Relaxed point defects in SrNiO3 (Pnma)

Each is one defect in a periodic cell, named by the atoms that it adds and removes. Nearby atoms may have rearranged, and its site needn't be the most stable one. Unless it was free, the lattice is the bulk crystal's, which may come from another functional.

Sr in place of one Ni atom (Ni15O48Sr17, charge -1, atomic moments summing to 0.9 μB), relaxed in r2SCAN:
80
Lattice="0 5.4022 -9.224 0 5.4022 9.224 9.6609 5.4022 0" pbc="T T T"
O 8.07 10.697 -7.627
Ni 6.881 9.456 -6.92
Ni 9.293 9.456 -6.905
O 0.82 5.28 -6.191
O 5.669 8.235 -6.225
O 8.058 9.451 -5.503
Sr 3.817 6.754 -5.427
Sr 8.175 12.155 -5.434
O 2.019 6.752 -3.882
Sr 1.488 3.962 -3.806
O 6.533 6.753 -3.754
Sr 6.144 9.469 -3.807
O 8.235 10.762 -3.084
O 8.235 13.551 -3.084
O 4.187 5.505 -3.031
O 4.186 8.001 -3.031
O 8.872 8.006 -3.013
O 3.818 10.89 -3.041
Sr 0.28 6.754 -2.432
Ni 2.958 6.752 -2.307
Ni 5.326 6.753 -2.317
Ni 7.679 6.753 -2.303
Ni 4.981 12.155 -2.309
Ni 7.311 12.155 -2.296
O 1.528 2.599 -1.56
O 6.51 5.506 -1.583
O 6.51 8 -1.583
O 6.104 10.893 -1.569
O 1.951 5.412 -1.535
O 1.954 8.092 -1.533
O 4.182 6.754 -0.873
O 8.856 6.754 -0.851
O 3.852 12.156 -0.85
Sr 3.792 4.006 -0.796
Sr 3.795 9.5 -0.797
Sr 8.364 9.448 -0.745
O 8.326 12.158 -0.742
Sr 8.36 14.862 -0.742
Sr 6.126 12.156 0.732
Sr 1.228 1.35 0.783
Sr 1.38 6.753 0.763
Sr 6.064 6.752 0.755
O 0.803 4.057 0.884
O 5.671 4.067 0.877
O 0.803 9.446 0.884
O 5.671 9.437 0.877
O 3.248 2.829 1.59
O 3.25 5.295 1.592
O 3.251 8.211 1.592
O 8.07 8.211 1.596
O 3.249 10.677 1.591
O 8.068 10.681 1.61
O 8.068 13.628 1.611
Ni 2.045 4.051 2.298
Ni 4.469 4.064 2.296
Ni 4.469 9.441 2.295
Ni 2.045 9.454 2.298
Ni 6.882 9.451 2.303
Ni 9.293 9.452 2.318
O 0.819 2.822 3.032
O 0.832 5.284 3.018
O 5.671 5.306 3.007
O 0.833 8.219 3.017
O 5.67 8.199 3.007
O 5.67 10.672 2.999
O 3.256 4.064 3.709
O 3.257 9.442 3.709
O 8.059 9.455 3.72
Sr 3.737 6.752 3.871
Sr 8.535 12.154 3.859
Sr 1.486 4.144 5.416
Sr 6.147 9.44 5.418
O 1.54 6.753 5.476
O 6.121 6.752 5.459
O 3.819 8.019 6.184
O 8.872 10.903 6.211
Ni 0.353 6.753 6.937
Ni 2.673 6.753 6.938
O 1.529 5.504 7.663
O 6.104 8.015 7.655

Ni in place of one O atom (Ni17O47Sr16, charge +2, atomic moments summing to 2 μB), loosely relaxed in r2SCAN:
80
Lattice="0 5.4022 -9.224 0 5.4022 9.224 9.6609 5.4022 0" pbc="T T T"
O 8.013 10.659 -7.679
Ni 6.823 9.429 -6.954
Ni 9.234 9.492 -6.83
O 5.62 8.215 -6.232
O 0.781 5.393 -6.033
O 7.946 9.479 -5.488
Sr 3.79 6.751 -5.4
Ni 0.403 6.751 -4.662
Sr 6.01 9.412 -3.821
Sr 1.353 3.872 -3.745
O 6.486 6.751 -3.747
O 6.415 12.155 -3.746
O 9.111 10.974 -3.287
O 9.112 13.336 -3.287
O 4.029 5.523 -3.033
O 4.029 7.982 -3.033
O 8.926 7.986 -2.982
O 4.08 10.922 -2.949
Ni 7.745 12.155 -2.441
Ni 0.508 6.752 -2.308
Ni 2.845 6.752 -2.268
Ni 5.256 6.752 -2.323
Ni 7.682 6.752 -2.307
Ni 5.299 12.155 -2.283
O 6.603 10.934 -1.664
O 6.603 13.374 -1.663
O 1.656 5.509 -1.607
O 6.481 5.512 -1.619
O 1.655 7.994 -1.605
O 6.482 7.991 -1.619
O 1.666 2.577 -1.507
O 8.881 12.155 -0.971
O 4.127 6.753 -0.85
O 8.885 6.753 -0.857
Sr 8.521 9.425 -0.758
O 4.138 12.155 -0.828
Sr 8.522 14.883 -0.759
Sr 3.628 4.06 -0.732
Sr 3.628 9.444 -0.731
Sr 6.026 6.751 0.642
Sr 6.084 12.153 0.748
Sr 1.19 1.349 0.836
Sr 1.145 6.751 0.831
O 5.592 9.485 0.849
O 5.59 4.016 0.85
O 0.775 3.991 0.99
O 0.775 9.511 0.99
O 8.014 8.245 1.545
O 3.192 2.808 1.649
O 3.141 5.265 1.638
O 3.141 8.237 1.637
O 3.192 10.694 1.649
O 8.096 10.683 1.633
O 8.095 13.624 1.631
Ni 4.411 4.043 2.3
Ni 4.412 9.459 2.3
Ni 6.824 9.475 2.27
Ni 2.001 4.016 2.392
Ni 9.234 9.411 2.394
Ni 2.001 9.485 2.392
O 5.62 5.295 2.965
O 5.62 8.207 2.965
O 5.621 10.689 2.992
O 0.768 5.23 3.116
O 0.768 8.27 3.115
O 0.779 2.704 3.189
Sr 7.632 6.75 3.504
O 7.946 9.425 3.737
O 3.239 4.043 3.773
O 3.24 9.459 3.773
Sr 3.63 6.751 3.853
Sr 8.458 12.153 3.879
Sr 6.01 9.494 5.403
Sr 1.354 4.23 5.48
O 1.702 6.752 5.568
O 8.926 10.921 6.242
O 4.081 7.986 6.275
Ni 0.447 6.753 6.979
Ni 2.878 6.753 7.007
O 1.666 5.526 7.716

Ni in place of one O atom (Ni17O47Sr16, charge +4), loosely relaxed in r2SCAN:
80
Lattice="0 5.4022 -9.224 0 5.4022 9.224 9.6609 5.4022 0" pbc="T T T"
O 8.001 10.658 -7.689
Ni 6.819 9.425 -6.96
Ni 9.224 9.513 -6.817
O 5.619 8.214 -6.233
O 0.748 5.447 -6.021
O 7.934 9.49 -5.487
Sr 3.78 6.751 -5.428
Ni 0.312 6.753 -4.712
Sr 1.376 3.831 -3.761
Sr 6.004 9.413 -3.842
O 6.424 12.152 -3.753
O 6.466 6.75 -3.737
O 9.212 11.009 -3.412
O 9.212 13.301 -3.411
O 4.006 5.527 -2.992
O 4.007 7.975 -2.993
O 8.922 7.987 -2.979
O 4.095 10.924 -2.941
Ni 7.754 12.153 -2.483
Ni 0.527 6.752 -2.326
Ni 5.273 6.751 -2.323
Ni 7.686 6.751 -2.306
Ni 5.313 12.154 -2.284
Ni 2.899 6.751 -2.181
O 6.649 10.944 -1.68
O 6.649 13.364 -1.681
O 1.667 5.521 -1.632
O 6.472 5.514 -1.62
O 1.668 7.982 -1.633
O 6.472 7.987 -1.62
O 1.667 2.573 -1.508
O 8.929 12.156 -1.045
O 4.092 6.752 -0.859
O 8.877 6.753 -0.859
O 4.156 12.155 -0.828
Sr 3.613 3.993 -0.701
Sr 8.52 9.382 -0.721
Sr 3.612 9.51 -0.698
Sr 8.521 14.926 -0.72
Sr 6.042 6.751 0.647
Sr 1.179 1.348 0.841
O 5.585 4.01 0.845
O 5.586 9.493 0.846
Sr 6.074 12.153 0.778
Sr 1.09 6.752 0.941
O 0.775 3.973 1.014
O 0.776 9.531 1.015
O 8.001 8.248 1.534
O 3.116 5.245 1.647
O 3.116 8.259 1.646
O 8.113 10.679 1.641
O 8.113 13.629 1.638
O 3.188 2.795 1.66
O 3.189 10.709 1.662
Ni 4.407 4.033 2.302
Ni 4.408 9.47 2.303
Ni 6.819 9.479 2.265
Ni 2.001 3.998 2.408
Ni 9.225 9.391 2.408
Ni 2.002 9.505 2.409
O 5.61 5.289 2.951
O 5.609 8.213 2.95
O 5.62 10.69 2.993
O 0.762 5.201 3.14
O 0.762 8.299 3.138
O 0.745 2.648 3.198
Sr 7.569 6.751 3.45
O 7.934 9.413 3.738
O 3.248 4.036 3.781
O 3.249 9.466 3.782
Sr 3.646 6.751 3.856
Sr 8.444 12.153 3.885
Sr 6.003 9.493 5.383
Sr 1.38 4.272 5.466
O 1.709 6.752 5.575
O 8.923 10.919 6.246
O 4.097 7.981 6.282
Ni 0.446 6.752 6.982
Ni 2.886 6.753 7.01
O 1.667 5.53 7.715

Ni in place of one O atom (Ni17O47Sr16, charge -2, atomic moments summing to 2 μB), loosely relaxed in r2SCAN:
80
Lattice="0 5.4022 -9.224 0 5.4022 9.224 9.6609 5.4022 0" pbc="T T T"
O 7.939 10.668 -7.701
Ni 9.21 9.501 -6.955
Ni 6.802 9.415 -6.948
O 0.772 5.579 -6.23
O 5.604 8.212 -6.181
Ni 0.959 7.333 -5.7
O 7.98 9.453 -5.514
Sr 3.849 6.725 -5.318
O 1.532 6.898 -3.979
Sr 1.152 4.126 -3.914
Sr 6.078 9.429 -3.817
O 6.525 6.764 -3.746
O 6.428 12.171 -3.658
O 8.845 10.966 -3.065
O 4.114 5.532 -3.019
O 4.132 8.02 -3.001
O 8.91 8.026 -3.04
O 4.065 10.94 -3.005
O 8.827 13.444 -3
Ni 0.413 6.803 -2.393
Ni 2.865 6.787 -2.344
Ni 5.295 6.762 -2.288
Ni 7.713 6.773 -2.319
Ni 5.249 12.164 -2.255
Ni 7.666 12.168 -2.271
O 1.627 5.542 -1.718
O 1.642 8.022 -1.651
O 1.671 2.644 -1.641
O 6.538 5.521 -1.604
O 6.53 7.999 -1.589
O 6.469 10.914 -1.554
O 6.467 13.387 -1.529
O 8.951 6.783 -0.906
O 8.941 12.15 -0.894
O 4.024 12.174 -0.859
Sr 3.629 4.136 -0.76
O 4.17 6.758 -0.82
Sr 3.669 9.401 -0.76
Sr 8.467 9.473 -0.674
Sr 8.466 14.842 -0.726
Sr 1.372 1.301 0.596
Sr 5.964 6.726 0.785
Sr 1.263 6.759 0.771
Sr 5.968 12.14 0.817
O 5.555 4.028 0.879
O 5.588 9.411 0.881
O 0.784 9.523 0.854
O 0.771 3.84 0.967
O 7.907 10.724 1.546
O 7.926 13.552 1.532
O 3.219 2.782 1.646
O 3.274 5.353 1.571
O 3.209 8.195 1.585
O 7.985 8.158 1.597
O 3.266 10.695 1.58
Ni 4.388 4.059 2.328
Ni 4.411 9.425 2.32
Ni 6.831 9.431 2.298
Ni 2 9.525 2.293
Ni 1.979 3.963 2.372
Ni 9.259 9.275 2.398
O 5.623 5.295 3.043
O 5.604 8.169 3.049
O 0.768 8.313 3.023
O 5.624 10.649 3.044
O 0.748 5.118 3.135
Sr 7.885 6.655 3.699
O 3.184 9.483 3.743
Sr 8.446 12.126 3.716
O 3.194 4.037 3.784
Sr 3.596 6.757 3.783
O 7.981 9.377 3.751
Sr 6.08 9.466 5.418
Sr 1.307 4.185 5.505
O 1.686 6.815 5.458
O 4.099 8.017 6.232
O 8.934 10.959 6.175
Ni 0.45 6.807 6.877
Ni 2.862 6.8 6.898
O 1.675 5.56 7.592

Ni in place of one O atom (Ni17O47Sr16, charge -4, atomic moments summing to 3.9 μB), loosely relaxed in r2SCAN:
80
Lattice="0 5.4022 -9.224 0 5.4022 9.224 9.6609 5.4022 0" pbc="T T T"
O 7.894 10.664 -7.733
Ni 6.77 9.406 -6.972
Ni 9.193 9.518 -6.972
O 0.653 5.688 -6.22
O 5.577 8.204 -6.186
Ni 0.994 7.431 -5.671
O 7.952 9.441 -5.549
Sr 3.819 6.71 -5.336
O 1.551 6.937 -3.988
Sr 1.089 4.104 -3.935
O 6.497 6.763 -3.758
Sr 6.155 9.4 -3.79
O 6.467 12.194 -3.672
O 4.11 5.516 -3.051
O 8.731 8.165 -3.083
O 8.856 11.001 -3.086
O 4.133 8.013 -3.016
O 4.114 10.939 -3.029
O 8.847 13.481 -2.97
Ni 0.424 6.815 -2.39
Ni 2.865 6.775 -2.368
Ni 5.285 6.744 -2.297
Ni 7.699 6.807 -2.331
Ni 5.275 12.171 -2.273
Ni 7.689 12.188 -2.268
O 1.626 5.524 -1.751
O 1.709 2.633 -1.62
O 6.526 5.507 -1.611
O 1.666 8.008 -1.637
O 6.478 7.992 -1.566
O 1.81 10.875 -1.579
O 6.499 10.918 -1.569
O 6.481 13.398 -1.527
O 8.927 6.818 -0.913
O 8.943 12.145 -0.872
O 4.07 12.173 -0.867
Sr 3.605 4.122 -0.783
O 4.155 6.717 -0.839
Sr 3.686 9.392 -0.775
Sr 8.469 9.454 -0.7
Sr 8.451 14.877 -0.738
Sr 1.342 1.272 0.589
Sr 5.897 6.733 0.795
Sr 1.281 6.784 0.765
O 0.761 9.524 0.834
Sr 5.962 12.13 0.81
O 5.514 4.02 0.865
O 5.595 9.422 0.88
O 0.756 3.853 0.954
O 3.297 8.13 1.542
O 7.892 10.73 1.546
O 7.87 13.537 1.496
O 3.187 2.782 1.645
O 3.275 5.364 1.553
O 7.97 8.167 1.587
O 3.265 10.684 1.568
Ni 4.362 4.059 2.324
Ni 4.403 9.413 2.311
Ni 6.82 9.437 2.3
Ni 1.978 9.513 2.28
Ni 1.953 3.968 2.371
Ni 9.242 9.297 2.383
O 5.606 5.293 3.04
O 0.734 8.301 3.013
O 0.732 5.145 3.125
O 5.61 8.168 3.056
O 5.615 10.654 3.053
Sr 7.943 6.643 3.67
O 7.977 9.383 3.748
O 3.163 9.459 3.729
Sr 8.43 12.149 3.734
O 3.164 4.053 3.78
Sr 3.596 6.762 3.787
Sr 6.103 9.472 5.422
Sr 1.288 4.227 5.542
O 1.714 6.811 5.458
O 8.908 11.005 6.141
O 4.125 8.021 6.221
Ni 0.447 6.845 6.866
Ni 2.884 6.777 6.907

Ni in place of one O atom (Ni17O47Sr16, charge +3, atomic moments summing to 0.9 μB), loosely relaxed in r2SCAN:
80
Lattice="0 5.4022 -9.224 0 5.4022 9.224 9.6609 5.4022 0" pbc="T T T"
O 7.99 10.652 -7.694
Ni 6.809 9.422 -6.96
Ni 9.216 9.514 -6.82
O 5.609 8.21 -6.233
O 0.735 5.446 -6.035
O 7.925 9.49 -5.489
Sr 3.767 6.752 -5.394
Ni 0.303 6.752 -4.709
Sr 5.999 9.4 -3.83
O 6.43 12.153 -3.762
Sr 1.387 3.862 -3.735
O 6.482 6.751 -3.737
O 9.22 11.01 -3.402
O 9.222 13.299 -3.402
O 4.023 5.525 -3.01
O 4.023 7.979 -3.01
O 8.935 7.989 -2.979
O 4.098 10.923 -2.948
Ni 7.772 12.154 -2.484
Ni 0.558 6.751 -2.306
Ni 5.266 6.751 -2.317
Ni 7.694 6.751 -2.306
Ni 5.32 12.154 -2.294
Ni 2.88 6.751 -2.212
O 6.649 10.942 -1.691
O 6.65 13.365 -1.691
O 1.676 5.519 -1.583
O 6.487 5.514 -1.618
O 1.675 7.983 -1.582
O 6.487 7.988 -1.618
O 1.678 2.572 -1.505
O 8.912 12.155 -1.031
O 8.89 6.752 -0.856
O 4.129 6.753 -0.841
O 4.163 12.155 -0.831
Sr 3.618 4.035 -0.719
Sr 8.52 9.4 -0.732
Sr 3.617 9.468 -0.717
Sr 8.519 14.908 -0.731
Sr 6.031 6.751 0.634
Sr 1.184 1.349 0.84
O 5.576 4.004 0.846
O 5.577 9.498 0.845
Sr 6.088 12.154 0.761
Sr 1.108 6.752 0.892
O 0.766 3.975 1.011
O 0.766 9.529 1.011
O 7.991 8.253 1.529
O 3.11 8.258 1.65
O 8.1 10.683 1.641
O 8.1 13.625 1.64
O 3.179 2.794 1.66
O 3.11 5.246 1.651
O 3.18 10.71 1.661
Ni 4.398 4.031 2.302
Ni 4.399 9.471 2.302
Ni 6.809 9.483 2.265
Ni 1.99 3.997 2.409
Ni 9.216 9.391 2.405
Ni 1.99 9.507 2.409
O 5.601 5.287 2.953
O 5.6 8.214 2.951
O 5.61 10.694 2.992
O 0.755 5.199 3.145
O 0.755 8.303 3.144
O 0.734 2.653 3.187
Sr 7.574 6.751 3.445
O 7.925 9.413 3.735
O 3.237 4.034 3.781
O 3.237 9.469 3.781
Sr 3.643 6.751 3.854
Sr 8.449 12.153 3.888
Sr 5.998 9.506 5.394
Sr 1.39 4.24 5.49
O 1.715 6.752 5.572
O 8.936 10.917 6.245
O 4.099 7.983 6.276
Ni 0.456 6.752 6.983
Ni 2.895 6.752 7.01
O 1.678 5.529 7.718

Ni in place of one O atom (Ni17O47Sr16, charge +1, atomic moments summing to 1 μB), loosely relaxed in r2SCAN:
80
Lattice="0 5.4022 -9.224 0 5.4022 9.224 9.6609 5.4022 0" pbc="T T T"
O 8.012 10.66 -7.678
Ni 6.823 9.426 -6.953
Ni 9.233 9.497 -6.83
O 5.618 8.212 -6.231
O 0.77 5.394 -6.034
O 7.944 9.477 -5.486
Sr 3.79 6.751 -5.387
Ni 0.368 6.748 -4.691
Sr 6.018 9.415 -3.817
O 6.397 12.155 -3.751
Sr 1.344 3.898 -3.744
O 6.501 6.751 -3.743
O 9.094 10.975 -3.294
O 9.094 13.331 -3.294
O 4.057 5.517 -3.013
O 4.057 7.987 -3.012
O 8.935 7.99 -2.985
O 4.067 10.92 -2.961
Ni 7.734 12.155 -2.429
Ni 0.5 6.751 -2.32
Ni 2.858 6.752 -2.261
Ni 5.272 6.752 -2.306
Ni 7.699 6.752 -2.306
Ni 5.287 12.155 -2.289
O 6.569 10.925 -1.662
O 6.57 13.384 -1.661
O 1.662 5.491 -1.618
O 6.506 5.511 -1.615
O 1.661 8.012 -1.618
O 6.507 7.992 -1.615
O 1.665 2.578 -1.509
O 8.896 6.753 -0.855
O 8.819 12.154 -0.914
O 4.163 6.753 -0.819
Sr 8.544 9.453 -0.77
O 4.128 12.156 -0.83
Sr 8.546 14.853 -0.771
Sr 3.637 4.071 -0.735
Sr 3.636 9.434 -0.736
Sr 6.055 6.752 0.643
Sr 6.124 12.154 0.72
Sr 1.187 1.349 0.837
Sr 1.141 6.751 0.802
O 5.589 4.012 0.852
O 5.591 9.491 0.851
O 0.774 3.989 0.99
O 0.774 9.512 0.989
O 8.012 8.246 1.546
O 3.143 5.266 1.635
O 3.144 8.236 1.633
O 8.093 10.684 1.634
O 8.091 13.623 1.633
O 3.19 2.803 1.652
O 3.19 10.699 1.652
Ni 4.409 4.042 2.301
Ni 4.41 9.46 2.3
Ni 6.823 9.481 2.272
Ni 1.998 4.012 2.395
Ni 9.233 9.405 2.395
Ni 1.998 9.488 2.395
O 5.618 5.294 2.966
O 5.618 8.209 2.965
O 5.618 10.693 2.993
O 0.767 5.23 3.116
O 0.767 8.269 3.114
O 0.768 2.702 3.19
Sr 7.629 6.752 3.515
O 7.944 9.428 3.738
O 3.237 4.042 3.776
Sr 3.62 6.752 3.841
O 3.238 9.459 3.775
Sr 8.466 12.153 3.873
Sr 6.018 9.491 5.406
Sr 1.343 4.203 5.48
O 1.695 6.753 5.562
O 8.935 10.917 6.24
O 4.067 7.99 6.265
Ni 0.451 6.753 6.978
Ni 2.874 6.753 7.002
O 1.665 5.525 7.714

Ni in place of one O atom (Ni17O47Sr16, charge -1, atomic moments summing to 1 μB), loosely relaxed in r2SCAN:
80
Lattice="0 5.4022 -9.224 0 5.4022 9.224 9.6609 5.4022 0" pbc="T T T"
O 7.957 10.667 -7.712
O 3.244 8.172 -7.57
Ni 9.219 9.497 -6.971
Ni 6.814 9.425 -6.949
O 0.743 5.549 -6.324
O 5.639 8.212 -6.185
Ni 0.997 7.205 -5.664
O 8.006 9.466 -5.526
Sr 3.891 6.759 -5.294
O 1.529 6.961 -3.951
Sr 1.172 4.096 -3.868
Sr 6.084 9.437 -3.809
O 6.503 6.766 -3.743
O 6.417 12.175 -3.659
O 8.854 10.978 -3.083
O 4.1 5.541 -3.015
O 4.128 8.031 -2.985
O 8.895 8.026 -3.043
O 4.054 10.947 -3.007
O 8.82 13.453 -2.999
Ni 0.403 6.818 -2.384
Ni 2.852 6.799 -2.331
Ni 5.284 6.768 -2.278
Ni 7.695 6.772 -2.32
Ni 5.242 12.166 -2.254
Ni 7.661 12.168 -2.28
O 1.659 2.656 -1.65
O 1.613 5.548 -1.716
O 6.524 5.521 -1.599
O 1.625 8.029 -1.622
O 6.521 8 -1.583
O 6.467 10.914 -1.561
O 6.466 13.384 -1.529
O 8.943 6.783 -0.914
O 8.939 12.143 -0.907
O 4.014 12.178 -0.861
Sr 3.64 4.135 -0.757
O 4.153 6.761 -0.814
Sr 3.681 9.412 -0.776
Sr 8.471 14.852 -0.76
Sr 8.474 9.459 -0.686
Sr 1.399 1.332 0.557
Sr 1.255 6.712 0.763
Sr 5.962 6.72 0.77
O 0.787 9.496 0.843
Sr 5.991 12.143 0.803
O 5.575 4.021 0.878
O 5.578 9.413 0.886
O 0.782 3.824 0.983
O 3.282 5.339 1.579
O 3.164 8.227 1.61
O 7.975 8.155 1.597
O 3.25 10.695 1.571
O 7.936 10.693 1.563
O 7.983 13.581 1.552
Ni 4.406 4.055 2.326
Ni 4.405 9.438 2.321
Ni 6.82 9.424 2.299
Ni 1.992 9.524 2.281
Ni 1.99 3.92 2.397
Ni 9.246 9.286 2.392
O 5.643 5.295 3.036
O 5.586 8.176 3.045
O 0.768 8.318 3.021
O 5.62 10.653 3.034
O 0.757 5.1 3.145
Sr 7.859 6.675 3.7
O 3.16 9.513 3.735
O 3.221 4.028 3.788
Sr 3.605 6.738 3.797
O 7.97 9.379 3.751
Sr 8.445 12.114 3.754
O 1.677 6.823 5.449
Sr 6.08 9.465 5.43
Sr 1.319 4.193 5.499
O 4.091 8.022 6.231
O 8.923 10.96 6.174
Ni 0.441 6.81 6.871
Ni 2.853 6.809 6.892
O 1.666 5.564 7.585

Ni in place of one O atom (Ni17O47Sr16, charge -3, atomic moments summing to 1 μB), loosely relaxed in r2SCAN:
80
Lattice="0 5.4022 -9.224 0 5.4022 9.224 9.6609 5.4022 0" pbc="T T T"
O 7.922 10.663 -7.713
Ni 6.794 9.407 -6.955
Ni 9.216 9.514 -6.963
O 0.725 5.663 -6.211
O 5.595 8.205 -6.185
Ni 0.941 7.417 -5.707
O 7.973 9.435 -5.519
Sr 3.812 6.725 -5.347
Sr 1.131 4.153 -3.958
O 1.523 6.962 -3.991
O 6.529 6.77 -3.762
Sr 6.064 9.433 -3.83
O 6.429 12.174 -3.664
O 8.838 10.972 -3.063
O 4.112 5.54 -3.04
O 4.133 8.03 -3.014
O 8.908 8.034 -3.042
O 4.055 10.946 -3.018
O 8.817 13.456 -2.984
Ni 0.407 6.814 -2.384
Ni 2.856 6.798 -2.363
Ni 5.293 6.769 -2.304
Ni 7.707 6.776 -2.33
Ni 5.245 12.165 -2.265
Ni 7.661 12.173 -2.267
O 1.624 5.543 -1.733
O 1.669 2.654 -1.645
O 6.532 5.524 -1.62
O 1.645 8.032 -1.638
O 6.528 8.003 -1.602
O 6.459 10.913 -1.564
O 6.451 13.39 -1.534
O 8.948 6.788 -0.915
O 8.915 12.148 -0.872
O 4.013 12.178 -0.875
Sr 3.615 4.141 -0.759
O 4.173 6.756 -0.848
Sr 3.668 9.397 -0.748
Sr 8.464 9.478 -0.66
Sr 8.443 14.835 -0.721
Sr 1.359 1.294 0.615
Sr 5.901 6.728 0.803
Sr 1.282 6.768 0.768
O 0.776 9.525 0.825
Sr 5.938 12.135 0.814
O 5.558 4.03 0.866
O 5.594 9.415 0.874
O 0.766 3.819 0.974
O 3.325 5.392 1.541
O 3.281 8.148 1.543
O 7.888 10.733 1.538
O 7.89 13.535 1.516
O 3.236 2.795 1.618
O 7.965 8.16 1.595
O 3.274 10.692 1.561
Ni 4.391 4.073 2.314
Ni 4.409 9.417 2.307
Ni 6.822 9.44 2.297
Ni 1.992 9.518 2.278
Ni 1.979 3.924 2.38
Ni 9.247 9.257 2.41
O 0.758 8.294 3.01
O 5.615 10.658 3.045
O 0.749 5.097 3.143
O 5.628 5.299 3.051
O 5.603 8.169 3.055
Sr 7.887 6.647 3.686
O 3.186 9.472 3.734
Sr 8.432 12.123 3.701
O 3.206 4.046 3.771
Sr 3.575 6.765 3.753
O 7.968 9.389 3.753
O 1.679 6.829 5.448
Sr 6.075 9.464 5.401
Sr 1.317 4.195 5.503
O 4.096 8.022 6.222
O 8.938 10.968 6.171
Ni 0.45 6.819 6.873
Ni 2.855 6.811 6.885
O 1.673 5.57 7.587

Ni in place of one Sr atom (Ni17O48Sr15, charge +2), loosely relaxed in r2SCAN:
80
Lattice="0 5.4022 -9.224 0 5.4022 9.224 9.6609 5.4022 0" pbc="T T T"
O 7.966 10.613 -7.594
Ni 6.778 9.383 -6.914
Ni 9.215 9.387 -6.883
O 5.506 8.144 -6.258
O 0.753 5.183 -6.149
Sr 3.449 6.675 -5.522
O 7.95 9.387 -5.47
Sr 8.471 12.088 -5.455
Sr 1.2 4.093 -3.872
Sr 6.014 9.466 -3.859
O 1.664 6.774 -3.757
O 6.491 12.122 -3.773
O 6.601 6.719 -3.699
O 4.108 8.012 -3.067
O 8.902 13.399 -3.065
O 4.106 5.565 -3.044
O 8.958 7.958 -2.983
O 8.921 10.933 -3.019
O 3.982 10.941 -2.903
Ni 0.45 6.787 -2.331
Ni 2.871 6.809 -2.348
Ni 5.292 6.79 -2.326
Ni 7.71 6.778 -2.277
Ni 5.291 12.181 -2.329
Ni 7.696 12.175 -2.349
O 1.668 8.063 -1.657
O 6.498 13.427 -1.679
O 1.69 5.579 -1.609
O 6.53 8.023 -1.64
O 6.479 10.962 -1.611
O 1.719 2.781 -1.493
O 6.528 5.574 -1.542
Sr 3.843 4.169 -0.878
O 4.103 6.827 -0.923
O 8.914 12.199 -0.909
O 4.184 12.292 -0.865
Sr 8.356 9.547 -0.788
Sr 3.591 9.491 -0.688
Sr 8.483 14.827 -0.68
O 9.254 7.069 -0.559
Ni 1.29 2.11 0.168
Sr 1.229 6.771 0.732
O 0.719 3.809 0.761
Sr 5.991 6.755 0.82
Sr 6.018 12.108 0.798
O 5.597 3.993 0.853
O 0.739 9.33 0.924
O 5.593 9.412 0.91
O 2.896 2.61 1.327
O 3.132 5.161 1.457
O 3.19 8.16 1.614
O 7.94 8.165 1.631
O 3.2 10.61 1.611
O 8.017 10.627 1.563
O 7.978 13.563 1.625
Ni 1.933 3.933 2.186
Ni 4.353 3.972 2.211
Ni 1.971 9.407 2.311
Ni 4.393 9.405 2.338
Ni 6.797 9.424 2.325
Ni 9.199 9.355 2.263
O 0.777 5.213 2.885
O 0.737 2.749 2.976
O 5.465 5.191 2.981
O 5.589 10.666 3.037
O 0.766 8.148 3.052
O 5.611 8.177 3.065
O 3.102 3.926 3.584
O 3.166 9.406 3.747
O 8.068 9.459 3.717
Sr 3.52 6.74 3.829
Sr 8.464 12.126 3.787
Sr 1.167 4.001 5.294
Sr 6.056 9.428 5.336
O 1.66 6.687 5.664
O 4.055 7.978 6.156
O 9.02 10.936 6.484
Ni 2.904 6.842 7.046
Ni 0.479 6.84 7.067
O 1.718 5.91 8.18

Ni in place of one Sr atom (Ni17O48Sr15, charge +1, atomic moments summing to 1 μB), loosely relaxed in r2SCAN:
80
Lattice="0 5.4022 -9.224 0 5.4022 9.224 9.6609 5.4022 0" pbc="T T T"
O 7.966 10.616 -7.602
Ni 6.769 9.393 -6.912
Ni 9.202 9.387 -6.884
O 0.738 5.191 -6.161
O 5.518 8.157 -6.232
Sr 3.464 6.698 -5.524
O 7.948 9.399 -5.471
Sr 8.469 12.088 -5.456
Sr 1.21 4.093 -3.858
Sr 6.009 9.463 -3.854
O 6.512 12.108 -3.757
O 6.597 6.692 -3.685
O 1.684 6.765 -3.75
O 8.956 7.938 -3.057
O 4.122 7.994 -3.077
O 8.916 13.392 -3.072
O 4.115 5.548 -3.016
O 8.941 10.93 -3.001
O 4.033 10.92 -2.872
Ni 0.468 6.792 -2.326
Ni 2.89 6.808 -2.337
Ni 5.31 6.784 -2.316
Ni 7.735 6.782 -2.25
Ni 5.307 12.182 -2.316
Ni 7.713 12.177 -2.335
O 1.685 8.071 -1.659
O 6.523 13.438 -1.678
O 1.707 2.779 -1.604
O 1.699 5.591 -1.589
O 6.53 8.037 -1.646
O 6.504 10.974 -1.578
O 6.529 5.582 -1.509
Sr 3.788 4.157 -0.852
O 4.11 6.836 -0.909
O 8.936 12.216 -0.903
O 4.178 12.328 -0.864
Sr 8.378 9.53 -0.79
O 9.085 6.991 -0.725
Sr 3.58 9.49 -0.691
Sr 8.486 14.866 -0.693
Ni 1.259 2.055 0.134
O 0.73 3.773 0.789
Sr 6 6.746 0.814
Sr 1.218 6.762 0.751
Sr 6.019 12.127 0.797
O 5.583 3.994 0.861
O 0.729 9.317 0.922
O 5.566 9.401 0.9
O 3.026 2.678 1.456
O 3.126 5.178 1.484
O 7.997 10.615 1.533
O 3.172 8.158 1.624
O 7.937 8.154 1.623
O 3.176 10.608 1.607
O 7.968 13.561 1.628
Ni 1.934 3.948 2.227
Ni 4.342 3.973 2.234
Ni 1.957 9.405 2.315
Ni 4.377 9.407 2.333
Ni 6.785 9.421 2.307
Ni 9.189 9.355 2.267
O 0.742 5.226 2.883
O 0.726 2.779 3.037
O 5.491 5.21 2.986
O 5.575 10.666 3.02
O 0.749 8.154 3.062
O 5.595 8.186 3.064
O 3.105 3.983 3.632
O 3.154 9.417 3.749
O 8.03 9.466 3.705
Sr 3.553 6.726 3.828
Sr 8.443 12.123 3.792
Sr 1.158 4.008 5.294
Sr 6.058 9.441 5.351
O 1.701 6.64 5.625
O 4.089 7.958 6.133
O 9.01 10.915 6.425
Ni 0.483 6.826 7.002
Ni 2.913 6.838 7.018
O 1.706 5.915 8.144
